Relaxed structures: P4/nmm LaOBr(001) on P63mc CdSe(10-10)

5 cells of LaOBr(001) on 3 of CdSe(10-10), with [100] along [1-210]; the film is strained by +4.5% and +2.1% in the plane and −4.1% along its normal. The learned potential PET-MAD placed the film on the substrate, for up to three pairs of terminations. DFT then relaxed up to 6 Å on each side of the interface, with the rest of the substrate held and the rest of the film rigid, and the same atoms of each slab alone.

The interface (30 Br, 36 Cd, 30 La, 30 O and 36 Se atoms), relaxed in r2SCAN+rVV10:
162
Lattice="4.3285 0 0 0 21.146 0 0 0 56" pbc="T T F"
Se 2.163 4.154 6.932
Se 2.163 11.203 6.932
Se 2.163 18.252 6.932
Cd 2.167 6.535 7.769
Cd 2.167 13.584 7.769
Cd 2.167 20.633 7.769
Cd 0 3.524 8.281
Cd 0 10.572 8.281
Cd 0 17.621 8.281
Se 0.001 0.805 8.4
Se 0.001 7.853 8.4
Se 0.001 14.902 8.4
Se 4.328 4.354 10.834
Se 4.328 11.402 10.834
Se 4.328 18.451 10.834
Cd 0.001 7.003 10.92
Cd 0.001 14.052 10.92
Cd 0.001 21.1 10.92
Se 2.164 0.87 12.112
Cd 2.164 3.523 12.112
Se 2.164 7.919 12.112
Cd 2.164 10.571 12.112
Se 2.164 14.967 12.112
Cd 2.164 17.62 12.112
Cd 2.164 -0.002 14.611
Se 2.164 4.394 14.611
Cd 2.164 7.047 14.611
Se 2.164 11.443 14.611
Cd 2.164 14.096 14.611
Se 2.164 18.492 14.611
Se 0 0.87 15.861
Cd 0 3.523 15.861
Se 0 7.919 15.861
Cd 0 10.571 15.861
Se 0 14.967 15.861
Cd 0 17.62 15.861
Cd 0 -0.002 18.36
Se 0 4.394 18.36
Cd 0 7.047 18.36
Se 0 11.443 18.36
Cd 0 14.096 18.36
Se 0 18.492 18.36
Se 2.164 0.87 19.609
Cd 2.164 3.523 19.609
Se 2.164 7.919 19.609
Cd 2.164 10.571 19.609
Se 2.164 14.967 19.609
Cd 2.164 17.62 19.609
Cd 2.164 -0.002 22.108
Se 2.164 4.394 22.108
Cd 2.164 7.047 22.108
Se 2.164 11.443 22.108
Cd 2.164 14.096 22.108
Se 2.164 18.492 22.108
Cd 0 10.445 23.205
Se 0.001 14.997 23.29
Cd 0 17.64 23.328
Se 0.001 0.825 23.447
Cd 0 3.5 23.354
Se 0.001 7.828 23.399
Se 4.323 11.449 25.635
Cd 0.021 14.099 25.775
Se 0.011 4.413 25.873
Se 0.008 18.387 25.873
Cd 0.021 7.159 26.014
Cd 0.02 21.112 26.017
Cd 2.156 10.342 26.506
Cd 2.171 17.061 26.528
Cd 2.174 3.12 26.648
Se 2.185 14.594 27.133
Se 2.185 0.657 27.342
Se 2.186 7.937 27.273
Br 0.063 11.159 29.43
Br 0.039 2.882 29.527
Br 0.041 19.489 29.551
Br 0.034 6.743 29.728
Br 0.035 15.576 29.707
La 2.205 0.587 30.998
La 2.206 9.01 31.033
La 2.205 13.314 31.048
La 2.205 4.817 31.17
La 2.205 17.526 31.168
O 0.043 0.597 32.128
O 2.211 11.165 32.13
O 2.207 2.666 32.189
O 2.205 6.961 32.25
O 0.044 9.059 32.155
O 0.045 13.271 32.157
O 2.206 15.375 32.245
O 2.207 19.667 32.203
O 0.042 4.793 32.303
O 0.043 17.538 32.298
La 0.042 2.671 33.341
La 0.043 11.161 33.279
La 0.043 19.663 33.342
La 0.043 6.951 33.359
La 0.043 15.386 33.358
Br 2.208 0.594 34.78
Br 2.208 4.823 34.78
Br 2.208 9.052 34.78
Br 2.208 13.281 34.78
Br 2.208 17.511 34.78
Br 0.044 2.709 36.712
Br 0.044 6.938 36.712
Br 0.044 11.167 36.712
Br 0.044 15.396 36.712
Br 0.044 19.626 36.712
La 2.208 0.593 38.166
La 2.208 4.822 38.166
La 2.208 9.052 38.166
La 2.208 13.281 38.166
La 2.208 17.51 38.166
O 0.044 0.593 39.297
O 2.208 2.708 39.294
O 0.044 4.822 39.297
O 2.208 6.937 39.294
O 0.044 9.052 39.297
O 2.208 11.166 39.294
O 0.044 13.281 39.297
O 2.208 15.395 39.294
O 0.044 17.51 39.297
O 2.208 19.625 39.294
La 0.044 2.708 40.426
La 0.044 6.937 40.426
La 0.044 11.166 40.426
La 0.044 15.396 40.426
La 0.044 19.625 40.426
Br 2.208 0.594 41.878
Br 2.208 4.823 41.878
Br 2.208 9.052 41.878
Br 2.208 13.281 41.878
Br 2.208 17.511 41.878
Br 0.044 2.709 43.81
Br 0.044 6.938 43.81
Br 0.044 11.167 43.81
Br 0.044 15.396 43.81
Br 0.044 19.626 43.81
La 2.21 0.596 45.264
La 2.21 4.825 45.264
La 2.21 9.055 45.264
La 2.21 13.284 45.264
La 2.21 17.513 45.264
O 0.049 0.595 46.399
O 2.212 2.709 46.396
O 0.049 4.824 46.399
O 2.212 6.938 46.396
O 0.049 9.054 46.399
O 2.212 11.167 46.396
O 0.049 13.283 46.399
O 2.212 15.396 46.396
O 0.049 17.512 46.399
O 2.212 19.626 46.396
La 0.045 2.709 47.526
La 0.045 6.939 47.526
La 0.045 11.168 47.526
La 0.045 15.397 47.526
La 0.045 19.626 47.526
Br 2.204 0.598 49.069
Br 2.204 4.827 49.069
Br 2.204 9.056 49.069
Br 2.204 13.285 49.069
Br 2.204 17.514 49.069

The strained slab of P4/nmm LaOBr(001) alone (30 Br, 30 La and 30 O atoms), relaxed in r2SCAN+rVV10:
90
Lattice="4.3285 0 0 0 21.146 0 0 0 33.6" pbc="T T F"
Br 0.044 2.712 7.026
Br 0.048 6.943 7.026
Br 0.042 11.171 7.027
Br 0.041 15.397 7.026
Br 0.044 19.628 7.027
La 2.215 0.596 8.57
La 2.21 4.826 8.57
La 2.212 9.056 8.57
La 2.212 13.286 8.57
La 2.209 17.513 8.572
O 0.05 0.596 9.699
O 2.216 2.712 9.695
O 0.052 4.826 9.699
O 2.217 6.941 9.695
O 0.051 9.055 9.7
O 2.215 11.17 9.696
O 0.05 13.285 9.7
O 2.214 15.4 9.695
O 0.051 17.513 9.7
O 2.215 19.629 9.696
La 0.049 2.713 10.83
La 0.047 6.943 10.829
La 0.048 11.171 10.833
La 0.05 15.4 10.83
La 0.049 19.63 10.832
Br 2.212 0.597 12.285
Br 2.212 4.826 12.285
Br 2.212 9.055 12.285
Br 2.212 13.284 12.285
Br 2.212 17.513 12.285
Br 0.048 2.712 14.217
Br 0.048 6.941 14.217
Br 0.048 11.17 14.217
Br 0.048 15.399 14.217
Br 0.048 19.628 14.217
La 2.212 0.596 15.671
La 2.212 4.825 15.671
La 2.212 9.054 15.671
La 2.212 13.284 15.671
La 2.212 17.513 15.671
O 0.048 0.596 16.802
O 2.211 2.71 16.799
O 0.048 4.825 16.802
O 2.211 6.94 16.799
O 0.048 9.054 16.802
O 2.211 11.169 16.799
O 0.048 13.283 16.802
O 2.211 15.398 16.799
O 0.048 17.513 16.802
O 2.211 19.627 16.799
La 0.048 2.711 17.93
La 0.048 6.94 17.93
La 0.048 11.169 17.93
La 0.048 15.398 17.93
La 0.048 19.628 17.93
Br 2.212 0.597 19.383
Br 2.212 4.826 19.383
Br 2.212 9.055 19.383
Br 2.212 13.284 19.383
Br 2.212 17.513 19.383
Br 0.048 2.712 21.315
Br 0.048 6.941 21.315
Br 0.048 11.17 21.315
Br 0.048 15.399 21.315
Br 0.048 19.628 21.315
La 2.213 0.599 22.768
La 2.213 4.828 22.768
La 2.213 9.057 22.768
La 2.213 13.286 22.768
La 2.213 17.516 22.768
O 0.052 0.598 23.904
O 2.216 2.712 23.901
O 0.052 4.827 23.904
O 2.216 6.941 23.901
O 0.052 9.056 23.904
O 2.216 11.17 23.901
O 0.052 13.286 23.904
O 2.216 15.399 23.901
O 0.052 17.515 23.904
O 2.216 19.628 23.901
La 0.049 2.712 25.03
La 0.049 6.941 25.03
La 0.049 11.17 25.03
La 0.049 15.4 25.03
La 0.049 19.629 25.03
Br 2.208 0.6 26.574
Br 2.208 4.829 26.574
Br 2.208 9.059 26.574
Br 2.208 13.288 26.574
Br 2.208 17.517 26.574
